Relaxed surfaces of W6MgO12 (R-3)

Miller indices refer to the conventional cell with roughly a = 10.3 Å, c = 7.3 Å. A slab's termination, or an adsorbate's site, needn't be the most stable one. Unless it was free, the lattice is the bulk crystal's, which may come from another functional.

A (3-1-21) slab (3 Mg, 36 O and 18 W atoms), relaxed in RPBE:
57
Lattice="6.5818 0 0 0.9911 11.674 0 0 0 23.7667" pbc="T T F"
O 5.211 1.642 7.057
O 1.599 1.535 7.192
W 3.455 1.279 7.816
O 5.474 10.012 7.929
W 6.677 2.262 8.093
O 1.462 8.87 8.103
O 3.171 4.62 8.181
O 4.383 7.431 8.404
W 6.221 8.302 8.368
Mg 5.001 5.47 8.506
O 6.815 6.325 8.56
O 5.422 3.491 8.928
W 3.405 3.224 9.236
O 3.602 0.409 9.405
O 1.365 2.712 9.536
W 5.477 10.287 9.92
O 7.365 11.056 9.87
W 1.439 9.191 10.041
O 3.542 9.64 10.057
O 2.269 7.345 10.437
W 4.395 7.846 10.36
W 6.908 6.746 10.506
O 5.009 6.005 10.573
O 0.753 4.759 11.249
O 3.235 3.386 11.312
O 6.088 2.055 11.714
W 1.289 2.857 11.668
Mg 0 0 11.883
O 1.931 0.963 11.907
O 5.641 10.71 11.86
W 6.284 8.817 12.099
O 1.485 9.619 12.053
O 6.82 6.915 12.518
O 4.338 8.288 12.454
O 2.563 5.669 13.194
O 5.304 4.329 13.329
W 0.665 4.928 13.261
W 3.178 3.828 13.407
O 4.031 2.034 13.71
W 6.134 2.483 13.726
W 2.096 1.387 13.847
O 0.208 0.618 13.897
O 6.208 8.961 14.231
O 3.971 11.265 14.362
W 4.168 8.45 14.53
O 2.151 8.183 14.839
O 0.757 5.348 15.207
Mg 2.572 6.204 15.261
W 1.352 3.372 15.399
O 3.19 4.243 15.363
O 4.402 7.054 15.586
O 6.111 2.804 15.664
W 0.896 9.412 15.674
O 2.099 1.662 15.838
W 4.118 10.395 15.951
O 5.973 10.139 16.574
O 2.362 10.032 16.709

A (3-1-21) slab with H added as an adsorbate (1 H, 3 Mg, 36 O and 18 W atoms), relaxed in RPBE with the first 34 atoms held:
58
Lattice="6.5818 0 0 0.9911 11.674 0 0 0 23.7667" pbc="T T F"
O 5.211 1.642 5.807
O 1.599 1.535 5.942
W 3.455 1.279 6.566
O 5.474 10.012 6.679
W 6.677 2.262 6.843
O 3.171 4.62 6.931
O 1.462 8.87 6.853
W 6.221 8.302 7.118
O 4.383 7.431 7.154
Mg 5.001 5.47 7.256
O 6.815 6.325 7.31
O 5.422 3.491 7.678
W 3.405 3.224 7.986
O 3.602 0.409 8.155
O 1.365 2.712 8.286
O 7.365 11.056 8.62
W 5.477 10.287 8.67
W 1.439 9.191 8.791
O 3.542 9.64 8.807
W 4.395 7.846 9.11
O 2.269 7.345 9.187
O 5.009 6.005 9.323
W 6.908 6.746 9.256
O 0.753 4.759 9.999
O 3.235 3.386 10.062
W 1.289 2.857 10.418
O 6.088 2.055 10.464
Mg 0 0 10.633
O 5.641 10.71 10.61
O 1.931 0.963 10.657
W 6.284 8.817 10.849
O 1.485 9.619 10.803
O 4.338 8.288 11.204
O 6.82 6.915 11.268
O 2.628 5.666 11.917
W 0.737 4.921 12.026
W 3.235 3.809 12.08
O 5.361 4.302 12.108
W 2.249 1.381 12.512
O 4.119 1.974 12.468
W 6.18 2.536 12.507
O 0.233 0.377 12.787
O 3.879 11.133 12.91
O 6.082 9.365 13.005
W 4.104 8.989 13.322
O 2.093 9.077 13.453
Mg 2.774 6.128 13.9
W 0.922 10.497 13.934
O 0.916 5.306 13.977
W 1.522 3.297 14.149
O 3.315 4.202 14.083
O 4.195 7.391 14.131
O 6.258 2.779 14.461
O 2.306 1.541 14.573
W 4.058 10.99 14.824
O 6.008 11.065 14.979
O 2.182 10.806 15.346
H 4.245 9.373 15.378

A (3-1-21) slab (3 Mg, 36 O and 18 W atoms), relaxed in RPBE with the first 34 atoms held:
57
Lattice="6.5818 0 0 0.9911 11.674 0 0 0 23.7667" pbc="T T F"
O 5.211 1.642 5.807
O 1.599 1.535 5.942
W 3.455 1.279 6.566
O 5.474 10.012 6.679
W 6.677 2.262 6.843
O 3.171 4.62 6.931
O 1.462 8.87 6.853
W 6.221 8.302 7.118
O 4.383 7.431 7.154
Mg 5.001 5.47 7.256
O 6.815 6.325 7.31
O 5.422 3.491 7.678
W 3.405 3.224 7.986
O 3.602 0.409 8.155
O 1.365 2.712 8.286
O 7.365 11.056 8.62
W 5.477 10.287 8.67
W 1.439 9.191 8.791
O 3.542 9.64 8.807
W 4.395 7.846 9.11
O 2.269 7.345 9.187
O 5.009 6.005 9.323
W 6.908 6.746 9.256
O 0.753 4.759 9.999
O 3.235 3.386 10.062
W 1.289 2.857 10.418
O 6.088 2.055 10.464
Mg 0 0 10.633
O 5.641 10.71 10.61
O 1.931 0.963 10.657
W 6.284 8.817 10.849
O 1.485 9.619 10.803
O 4.338 8.288 11.204
O 6.82 6.915 11.268
O 2.608 5.703 11.88
W 0.721 4.963 11.998
W 3.203 3.855 12.085
O 5.35 4.33 12.085
O 4.075 2.036 12.467
W 6.145 2.568 12.486
W 2.208 1.413 12.563
O 0.244 0.366 12.828
O 6.148 9.369 12.995
O 3.962 11.249 12.991
W 4.165 8.988 13.426
O 2.142 9.044 13.505
O 0.881 5.412 13.934
Mg 2.759 6.222 13.869
W 0.993 10.459 13.971
W 1.45 3.4 14.131
O 3.278 4.27 14.054
O 4.223 7.38 14.249
O 6.191 2.83 14.423
O 2.206 1.715 14.589
W 4.206 10.844 14.851
O 6.166 10.777 15.169
O 2.316 10.779 15.321
